Relaxed crystal structures

Zr4Ni2In5 (P2/m), relaxed in r2SCAN:
{"group": "P2/m", "cell": {"a": 7.465, "b": 3.336, "c": 9.004, "beta": 94.53}, "sites": [["Zr", "2m", 0.2934, 0, 0.5619], ["Zr", "2m", 0.3146, 0, 0.1556], ["Ni", "2n", 0.4262, 0.5, 0.3709], ["In", "1b", 0, 0.5, 0], ["In", "2n", 0.041, 0.5, 0.3328], ["In", "2n", 0.3441, 0.5, 0.8581]]}

Zr3Ni4Sn3 (I-4m2), relaxed in r2SCAN:
{"group": "I-4m2", "cell": {"a": 4.351, "c": 18.618}, "sites": [["Zr", "4f", 0, 0.5, 0.0874], ["Zr", "2d", 0, 0.5, 0.75], ["Ni", "2a", 0, 0, 0], ["Ni", "2b", 0, 0, 0.5], ["Ni", "4e", 0, 0, 0.3306], ["Sn", "4f", 0, 0.5, 0.5848], ["Sn", "2c", 0, 0.5, 0.25]]}

Zr5Ni6Sn5 (I-4m2), relaxed in r2SCAN:
{"group": "I-4m2", "cell": {"a": 4.338, "c": 30.876}, "sites": [["Zr", "4f", 0, 0.5, 0.0531], ["Zr", "4f", 0, 0.5, 0.6508], ["Zr", "2c", 0, 0.5, 0.25], ["Ni", "2a", 0, 0, 0], ["Ni", "2b", 0, 0, 0.5], ["Ni", "4e", 0, 0, 0.3975], ["Ni", "4e", 0, 0, 0.2006], ["Sn", "4f", 0, 0.5, 0.5512], ["Sn", "4f", 0, 0.5, 0.1516], ["Sn", "2d", 0, 0.5, 0.75]]}

Zr4Ni5Sn4 (P-43m), relaxed in r2SCAN:
{"group": "P-43m", "cell": {"a": 6.159}, "sites": [["Zr", "4e", 0.2454, 0.2454, 0.2454], ["Ni", "1a", 0, 0, 0], ["Ni", "3c", 0, 0.5, 0.5], ["Ni", "1b", 0.5, 0.5, 0.5], ["Sn", "4e", 0.7499, 0.7499, 0.7499]]}

Zr8Ni9Sn8 (F-43m), relaxed in r2SCAN:
{"group": "F-43m", "cell": {"a": 12.273}, "sites": [["Ni", "4a", 0, 0, 0], ["Ni", "24f", 0.25, 0, 0], ["Ni", "4c", 0.25, 0.25, 0.25], ["Ni", "4d", 0.75, 0.75, 0.75], ["Zr", "16e", 0.1276, 0.1276, 0.1276], ["Zr", "16e", 0.6254, 0.6254, 0.6254], ["Sn", "16e", 0.8744, 0.8744, 0.8744], ["Sn", "16e", 0.376, 0.376, 0.376]]}

Zr6Ni7Sn6 (C222), relaxed in r2SCAN:
{"group": "C222", "cell": {"a": 6.148, "b": 18.407, "c": 6.148}, "sites": [["Zr", "8l", 0.2559, 0.0849, 0.2552], ["Zr", "4k", 0.25, 0.25, 0.7496], ["Ni", "2a", 0, 0, 0], ["Ni", "2b", 0, 0.5, 0], ["Ni", "2d", 0, 0, 0.5], ["Ni", "4g", 0, 0.1663, 0], ["Ni", "4h", 0, 0.331, 0.5], ["Sn", "8l", 0.2498, 0.0839, 0.7495], ["Sn", "4k", 0.25, 0.25, 0.2484]]}

Zr2Ni2Sn (P42/mnm), relaxed in r2SCAN:
{"group": "P4_2/mnm", "cell": {"a": 7.067, "c": 6.82}, "sites": [["Zr", "4f", 0.3444, 0.3444, 0], ["Zr", "4g", 0.1823, 0.8177, 0], ["Ni", "8j", 0.1257, 0.1257, 0.215], ["Sn", "4d", 0, 0.5, 0.25]]}

Zr6Ni7Sn6 (P-4m2), relaxed in r2SCAN:
{"group": "P-4m2", "cell": {"a": 4.336, "c": 18.494}, "sites": [["Zr", "2g", 0, 0.5, 0.0888], ["Zr", "2g", 0, 0.5, 0.7482], ["Zr", "2g", 0, 0.5, 0.4178], ["Ni", "1a", 0, 0, 0], ["Ni", "1b", 0.5, 0.5, 0], ["Ni", "2f", 0.5, 0.5, 0.1712], ["Ni", "2e", 0, 0, 0.3349], ["Ni", "1c", 0.5, 0.5, 0.5], ["Sn", "2g", 0, 0.5, 0.9146], ["Sn", "2g", 0, 0.5, 0.2533], ["Sn", "2g", 0, 0.5, 0.5829]]}

Zr6Ni7Sn6 (P3m1), relaxed in r2SCAN:
{"group": "P3m1", "cell": {"a": 4.342, "c": 21.305}, "sites": [["Zr", "1c", "2/3", "1/3", 0.1283], ["Zr", "1b", "1/3", "2/3", 0.2922], ["Zr", "1a", 0, 0, 0.4575], ["Zr", "1c", "2/3", "1/3", 0.6226], ["Zr", "1b", "1/3", "2/3", 0.7879], ["Zr", "1a", 0, 0, 0.9524], ["Ni", "1c", "2/3", "1/3", 0.0047], ["Ni", "1a", 0, 0, 0.084], ["Ni", "1c", "2/3", "1/3", 0.2516], ["Ni", "1b", "1/3", "2/3", 0.4161], ["Ni", "1a", 0, 0, 0.5813], ["Ni", "1c", "2/3", "1/3", 0.7461], ["Ni", "1b", "1/3", "2/3", 0.9114], ["Sn", "1b", "1/3", "2/3", 0.0412], ["Sn", "1a", 0, 0, 0.2095], ["Sn", "1c", "2/3", "1/3", 0.3753], ["Sn", "1b", "1/3", "2/3", 0.5403], ["Sn", "1a", 0, 0, 0.7054], ["Sn", "1c", "2/3", "1/3", 0.8701]]}
